Relaxed surfaces of Sr2MnTaO6 (I4/m)

Miller indices refer to the conventional cell with roughly a = 5.5 Å, c = 8.2 Å. A slab's termination, or an adsorbate's site, needn't be the most stable one. Unless it was free, the lattice is the bulk crystal's, which may come from another functional.

A (001) slab (4 Mn, 24 O, 8 Sr and 4 Ta atoms), relaxed in r2SCAN:
40
Lattice="7.7028 0 0 0 7.7028 0 0 0 23.8128" pbc="T T F"
O 3.847 0.384 7.874
O 0.004 3.47 7.874
Sr 1.926 1.927 8.189
Sr 5.777 1.927 8.187
Ta 7.701 3.977 9.708
Ta 3.852 7.581 9.708
O 5.824 0.037 9.839
O 5.73 3.818 9.838
O 1.881 0.069 9.858
O 7.687 1.836 9.869
O 3.867 2.019 9.869
O 1.97 3.786 9.857
O 3.833 5.714 9.893
O 0.018 5.843 9.893
Mn 3.851 3.864 10.024
Mn 0 7.694 10.025
O 3.86 0.053 11.742
O 7.694 3.802 11.742
Sr 1.925 1.927 11.898
Sr 5.777 1.927 11.898
Sr 1.925 5.779 11.915
Sr 5.777 5.779 11.915
O 3.86 3.904 12.071
O 7.694 7.654 12.071
Mn 3.851 0.012 13.788
Mn 0 3.842 13.788
O 3.833 1.863 13.92
O 0.018 1.992 13.92
O 7.687 5.688 13.943
O 3.867 5.87 13.944
O 1.881 3.92 13.955
O 5.824 3.888 13.974
O 1.97 7.637 13.955
O 5.73 7.67 13.975
Ta 7.701 0.125 14.105
Ta 3.852 3.729 14.105
Sr 1.926 5.779 15.623
Sr 5.777 5.779 15.626
O 3.847 4.236 15.939
O 0.004 7.322 15.939

A (001) slab with H2O added as an adsorbate (2 H, 4 Mn, 25 O, 8 Sr and 4 Ta atoms), relaxed in r2SCAN with the first 24 atoms held:
43
Lattice="7.7028 0 0 0 7.7028 0 0 0 23.8128" pbc="T T F"
O 3.847 0.384 6.624
O 0.004 3.47 6.624
Sr 1.926 1.927 6.939
Sr 5.777 1.927 6.937
Ta 7.701 3.977 8.458
Ta 3.852 7.581 8.458
O 5.824 0.037 8.589
O 1.881 0.069 8.608
O 7.687 1.836 8.619
O 3.867 2.019 8.619
O 1.97 3.786 8.607
O 5.73 3.818 8.588
O 3.833 5.714 8.643
O 0.018 5.843 8.643
Mn 3.851 3.864 8.774
Mn 0 7.694 8.775
O 3.86 0.053 10.492
O 7.694 3.802 10.492
Sr 1.925 1.927 10.648
Sr 5.777 1.927 10.648
Sr 1.925 5.779 10.665
Sr 5.777 5.779 10.665
O 3.86 3.904 10.821
O 7.694 7.654 10.821
Mn 3.848 0.009 12.54
Mn 0.004 3.85 12.549
O 3.808 1.861 12.696
O 0.042 1.993 12.662
O 1.884 3.939 12.699
O 5.827 3.877 12.724
O 3.889 5.869 12.714
O 1.964 7.617 12.674
O 5.732 7.687 12.73
Ta 0.001 0.126 12.843
O 7.668 5.695 12.752
Ta 3.856 3.733 12.858
Sr 1.966 5.79 14.431
Sr 5.765 5.801 14.41
O 3.858 4.201 14.695
O 0.021 7.404 14.714
H 2.825 1.099 15.331
H 1.454 0.39 15.477
O 2.409 0.333 15.746

A (001) slab with H2O added as an adsorbate (2 H, 4 Mn, 25 O, 8 Sr and 4 Ta atoms), relaxed in r2SCAN with the first 24 atoms held:
43
Lattice="7.7028 0 0 0 7.7028 0 0 0 23.8128" pbc="T T F"
O 3.847 0.384 6.624
O 0.004 3.47 6.624
Sr 1.926 1.927 6.939
Sr 5.777 1.927 6.937
Ta 7.701 3.977 8.458
Ta 3.852 7.581 8.458
O 5.824 0.037 8.589
O 1.881 0.069 8.608
O 7.687 1.836 8.619
O 3.867 2.019 8.619
O 1.97 3.786 8.607
O 5.73 3.818 8.588
O 3.833 5.714 8.643
O 0.018 5.843 8.643
Mn 3.851 3.864 8.774
Mn 0 7.694 8.775
O 3.86 0.053 10.492
O 7.694 3.802 10.492
Sr 1.925 1.927 10.648
Sr 5.777 1.927 10.648
Sr 1.925 5.779 10.665
Sr 5.777 5.779 10.665
O 3.86 3.904 10.821
O 7.694 7.654 10.821
Mn 3.85 0.011 12.498
Mn 0 3.865 12.559
O 0.023 2.005 12.662
O 1.885 3.944 12.718
O 5.82 3.902 12.735
O 7.682 5.707 12.729
O 3.87 5.871 12.686
O 1.969 7.648 12.668
O 5.73 7.689 12.693
Ta 7.702 0.137 12.848
O 3.828 1.86 12.81
Ta 3.853 3.753 12.875
Sr 1.973 5.869 14.408
Sr 5.731 5.872 14.417
H 3.864 0.932 14.735
O 3.848 4.235 14.715
O 0.007 7.376 14.694
O 3.853 0.174 15.36
H 3.79 0.589 16.226

A (001) slab with H2O added as an adsorbate (2 H, 4 Mn, 25 O, 8 Sr and 4 Ta atoms), relaxed in r2SCAN with the first 24 atoms held:
43
Lattice="7.7028 0 0 0 7.7028 0 0 0 23.8128" pbc="T T F"
O 3.847 0.384 6.624
O 0.004 3.47 6.624
Sr 1.926 1.927 6.939
Sr 5.777 1.927 6.937
Ta 7.701 3.977 8.458
Ta 3.852 7.581 8.458
O 5.824 0.037 8.589
O 1.881 0.069 8.608
O 7.687 1.836 8.619
O 3.867 2.019 8.619
O 1.97 3.786 8.607
O 5.73 3.818 8.588
O 3.833 5.714 8.643
O 0.018 5.843 8.643
Mn 3.851 3.864 8.774
Mn 0 7.694 8.775
O 3.86 0.053 10.492
O 7.694 3.802 10.492
Sr 1.925 1.927 10.648
Sr 5.777 1.927 10.648
Sr 1.925 5.779 10.665
Sr 5.777 5.779 10.665
O 3.86 3.904 10.821
O 7.694 7.654 10.821
Mn 3.846 0.011 12.527
Mn 0.005 3.851 12.552
O 3.73 1.869 12.685
O 0.131 1.993 12.678
O 1.884 4.029 12.708
O 7.587 5.697 12.702
O 3.969 5.867 12.703
O 1.972 7.549 12.674
O 5.732 0.098 12.797
O 5.826 3.791 12.75
Ta 0.012 0.123 12.859
Ta 3.856 3.739 12.855
Sr 1.991 5.828 14.419
Sr 5.764 5.791 14.446
H 5.003 0.713 14.615
O 3.846 4.189 14.706
O 0.046 7.338 14.697
O 4.414 0.313 15.289
H 3.835 1.046 15.529
